Relaxed structures from a DFT study of NO on Te's site in free-standing monolayer 2H-MoTe2

They can include metastable forms and reference structures, such as a clean host or a free molecule. Learned potentials proposed many of the starting structures, and made any amorphous part.

A slab (Mo36NOTe71, charge -2, net moment 1 μB), relaxed in r2SCAN+rVV10:
109
Lattice="21.2375 0 0 -10.6187 18.3922 0 0 0 20" pbc="T T F"
Te 0.108 2.107 7.941
Te 1.776 5.145 8.35
Te 3.565 2.036 8.351
Te 7.085 2.034 8.436
Te 14.139 2.047 8.441
Te 17.64 2.168 8.416
Te -1.8 5.102 8.427
Te 5.31 5.111 8.421
Te 15.896 5.157 8.435
Te -3.539 8.197 8.437
Te -0.005 8.195 8.413
Te 3.534 8.186 8.435
Te -7.053 14.289 8.432
Te 7.066 14.28 8.436
Te 10.643 14.253 8.439
Te 8.923 17.249 8.421
Te -8.869 17.344 8.426
Te -5.293 17.356 8.412
Te 5.347 17.39 8.408
Te 10.613 2.042 8.455
Te 8.846 5.105 8.461
Te 12.379 5.109 8.474
Te 7.074 8.174 8.462
Te 10.618 8.175 8.471
Te 14.16 8.193 8.47
Te -5.295 11.244 8.462
Te -1.76 11.249 8.46
Te 5.302 11.233 8.455
Te 8.842 11.231 8.475
Te 12.406 11.233 8.472
Te 1.775 11.253 8.453
Te -3.525 14.307 8.461
Te 0.014 14.313 8.451
Te 3.558 14.32 8.47
Te -1.754 17.369 8.452
Te 1.793 17.38 8.469
Mo 1.672 3.021 10.039
Mo 3.55 0.004 10.169
Mo 14.213 0.002 10.244
Mo 17.693 -0.002 10.211
Mo 0.084 0.304 10.154
O 19.467 1.026 10.204
Mo -1.474 2.994 10.167
Mo 5.293 3.063 10.198
Mo 8.836 3.054 10.247
Mo 15.834 3.143 10.234
Mo 0.008 6.139 10.173
Mo 3.529 6.123 10.198
Mo 7.063 6.121 10.24
Mo 17.653 6.175 10.229
Mo -1.761 9.191 10.238
Mo 1.761 9.196 10.23
Mo 5.291 9.189 10.247
Mo 0.012 12.276 10.249
Mo 8.852 15.19 10.237
Mo -5.31 15.335 10.236
Mo -1.75 15.33 10.248
Mo 12.418 15.258 10.228
Mo 5.339 15.37 10.244
Mo -3.543 18.384 10.229
Mo 10.624 0.009 10.251
Mo 12.375 3.047 10.256
Mo 10.607 6.131 10.26
Mo 14.148 6.151 10.256
Mo -5.287 9.209 10.257
Mo 8.842 9.186 10.26
Mo 12.39 9.196 10.264
Mo 10.629 12.239 10.257
Mo -7.051 12.272 10.257
Mo -3.528 12.265 10.253
Mo 3.547 12.259 10.251
Mo 7.05 12.256 10.257
Mo 1.775 15.33 10.251
N 0.138 2.141 10.957
Te 3.418 2.061 11.928
Te 1.725 5.005 11.934
Te -8.896 17.438 11.942
Te 7.033 2.039 12.017
Te 10.603 2.041 12.05
Te 17.704 2.169 12.01
Te -1.734 5.04 11.955
Te 5.271 5.088 12.006
Te 8.827 5.099 12.039
Te 12.383 5.105 12.043
Te 15.922 5.145 12.047
Te 0.006 8.134 12.014
Te 3.512 8.139 12.02
Te -3.518 8.175 12.049
Te 7.059 8.16 12.039
Te -1.754 11.234 12.035
Te 1.772 11.231 12.035
Te 8.84 11.237 12.044
Te 12.406 11.242 12.049
Te -3.536 14.321 12.033
Te 0.012 14.312 12.048
Te 3.564 14.323 12.029
Te 10.65 14.282 12.045
Te 8.961 17.306 11.999
Te -5.343 17.396 12.011
Te -1.775 17.378 12.034
Te 1.799 17.384 12.029
Te 14.164 2.046 12.051
Te 10.614 8.172 12.054
Te 14.168 8.188 12.051
Te -5.291 11.247 12.052
Te 5.296 11.224 12.051
Te -7.062 14.319 12.052
Te 7.075 14.301 12.059
Te 5.375 17.407 12.058

A slab (Mo36NOTe71, charge -2, net moment 1 μB), relaxed in rev-vdW-DF2:
109
Lattice="21.2289 0 0 -10.6145 18.3848 0 0 0 20" pbc="T T F"
Te 0.094 2.097 7.93
Te 3.561 2.035 8.337
Te 1.775 5.131 8.337
Te 7.081 2.035 8.412
Te 10.61 2.042 8.435
Te 14.136 2.045 8.42
Te 17.635 2.154 8.395
Te -1.792 5.096 8.393
Te 5.309 5.108 8.403
Te 8.845 5.103 8.442
Te 15.894 5.147 8.415
Te -3.537 8.185 8.416
Te -0.004 8.186 8.394
Te 3.534 8.179 8.412
Te 7.073 8.173 8.442
Te 10.615 8.171 8.446
Te 14.153 8.185 8.447
Te -5.3 11.239 8.444
Te -1.762 11.242 8.439
Te 1.774 11.244 8.432
Te 5.305 11.231 8.436
Te 12.396 11.229 8.448
Te -7.064 14.294 8.416
Te -3.528 14.302 8.439
Te 0.012 14.306 8.427
Te 3.555 14.311 8.445
Te 7.07 14.283 8.42
Te 10.635 14.255 8.415
Te -8.866 17.349 8.393
Te 8.915 17.259 8.396
Te -5.296 17.352 8.394
Te -1.758 17.363 8.432
Te 1.787 17.371 8.445
Te 5.333 17.378 8.382
Te 12.376 5.106 8.451
Te 8.841 11.229 8.452
Mo 1.661 3.003 10.044
Mo 3.538 0.002 10.167
Mo 7.068 -0.001 10.223
Mo 10.618 0.006 10.244
Mo 14.202 0.001 10.236
Mo 0.08 0.272 10.157
O 19.448 1.015 10.194
Mo -1.495 2.998 10.158
Mo 8.828 3.05 10.241
Mo 12.376 3.047 10.249
Mo 5.296 3.06 10.196
Mo 15.839 3.128 10.229
Mo 0.002 6.126 10.168
Mo 3.529 6.121 10.196
Mo 7.062 6.12 10.234
Mo 14.143 6.145 10.249
Mo 17.661 6.157 10.222
Mo -5.286 9.196 10.25
Mo -1.764 9.183 10.23
Mo 1.764 9.185 10.223
Mo 5.287 9.185 10.241
Mo 10.624 12.24 10.249
Mo -7.062 12.273 10.25
Mo -3.53 12.261 10.246
Mo 0.01 12.271 10.241
Mo 3.545 12.255 10.244
Mo 7.058 12.259 10.249
Mo 8.86 15.217 10.229
Mo -5.313 15.33 10.23
Mo -1.751 15.322 10.241
Mo 1.773 15.322 10.243
Mo 12.393 15.28 10.221
Mo 5.334 15.363 10.236
Mo 7.058 18.374 10.205
Mo 10.608 6.131 10.253
Mo 8.845 9.185 10.253
Mo 12.382 9.192 10.257
N 0.129 2.119 10.956
Te 3.421 2.059 11.943
Te 1.725 4.997 11.943
Te 7.031 2.038 12.032
Te 17.696 2.15 12.025
Te -1.729 5.032 11.973
Te 5.273 5.087 12.017
Te 8.827 5.097 12.046
Te 0.005 8.127 12.021
Te 3.512 8.134 12.032
Te 7.059 8.159 12.046
Te -1.756 11.227 12.041
Te 1.771 11.224 12.04
Te -3.538 14.315 12.04
Te 3.56 14.314 12.037
Te 8.942 17.314 12.025
Te -8.891 17.435 11.972
Te -5.342 17.389 12.021
Te -1.778 17.37 12.04
Te 1.793 17.375 12.037
Te 10.601 2.04 12.056
Te 14.161 2.042 12.059
Te 12.381 5.102 12.053
Te 15.922 5.136 12.054
Te -3.516 8.162 12.054
Te 10.612 8.169 12.065
Te 14.161 8.181 12.058
Te -5.296 11.242 12.055
Te 5.298 11.224 12.056
Te 8.84 11.235 12.053
Te 12.397 11.238 12.058
Te -7.073 14.322 12.054
Te 0.01 14.305 12.056
Te 7.08 14.307 12.059
Te 10.64 14.285 12.054
Te 5.36 17.394 12.07
